Relaxed structures: Fm-3m PbSe(110) on P-4m2 Ga2AsP(112) [zincblende (110)]

3 cells of PbSe(110) on 2 of Ga2AsP(112), with [1-1-2] along [11-1]; the film is strained by +4.2% and +4.0% in the plane and −3.4% along its normal. The learned potential PET-MAD placed the film on the substrate, for up to three pairs of terminations. DFT then relaxed up to 6 Å on each side of the interface, with the rest of the substrate held and the rest of the film rigid, and the same atoms of each slab alone.

The strained slab of Fm-3m PbSe(110) alone (33 Pb and 33 Se atoms), relaxed in r2SCAN+rVV10:
66
Lattice="0 7.8446 0 -11.0655 0 0 0 0 34.56" pbc="T T F"
Pb -1.857 1.413 6.897
Se -7.133 1.781 6.854
Pb -5.546 4.029 6.898
Se -10.822 4.396 6.854
Pb -9.235 6.643 6.897
Se -3.445 7.011 6.855
Pb -5.409 0.303 8.725
Se -10.894 0.366 8.735
Pb -9.097 2.918 8.724
Se -3.518 2.981 8.734
Pb -1.719 5.532 8.725
Se -7.207 5.596 8.735
Pb -1.768 1.535 11.06
Se -7.104 1.823 11.052
Pb -5.456 4.15 11.059
Se -10.792 4.438 11.052
Pb -9.145 6.764 11.06
Se -3.414 7.053 11.051
Se -10.875 0.394 13.088
Pb -5.342 0.394 13.088
Pb -9.031 3.009 13.088
Se -3.498 3.009 13.088
Se -7.187 5.623 13.088
Pb -1.654 5.623 13.088
Se -7.187 1.701 15.187
Pb -1.654 1.701 15.187
Se -10.875 4.316 15.187
Pb -5.342 4.316 15.187
Pb -9.031 6.931 15.187
Se -3.498 6.931 15.187
Se -10.875 0.394 17.286
Pb -5.342 0.394 17.286
Pb -9.031 3.009 17.286
Se -3.498 3.009 17.286
Se -7.187 5.623 17.286
Pb -1.654 5.623 17.286
Se -7.187 1.701 19.384
Pb -1.654 1.701 19.384
Se -10.875 4.316 19.384
Pb -5.342 4.316 19.384
Pb -9.031 6.931 19.384
Se -3.498 6.931 19.384
Se -10.875 0.394 21.483
Pb -5.342 0.394 21.483
Pb -9.031 3.009 21.483
Se -3.498 3.009 21.483
Se -7.187 5.623 21.483
Pb -1.654 5.623 21.483
Pb -1.76 1.55 23.515
Se -7.09 1.842 23.507
Pb -5.449 4.165 23.515
Se -10.779 4.457 23.507
Pb -9.137 6.779 23.515
Se -3.402 7.072 23.507
Se -10.965 0.267 25.883
Pb -5.396 0.329 25.873
Pb -9.084 2.944 25.873
Se -3.588 2.882 25.883
Se -7.276 5.497 25.883
Pb -1.707 5.559 25.873
Se -7.35 1.478 27.729
Pb -1.571 1.823 27.71
Se -11.039 4.093 27.729
Pb -5.259 4.438 27.71
Se -3.662 6.707 27.729
Pb -8.948 7.052 27.71
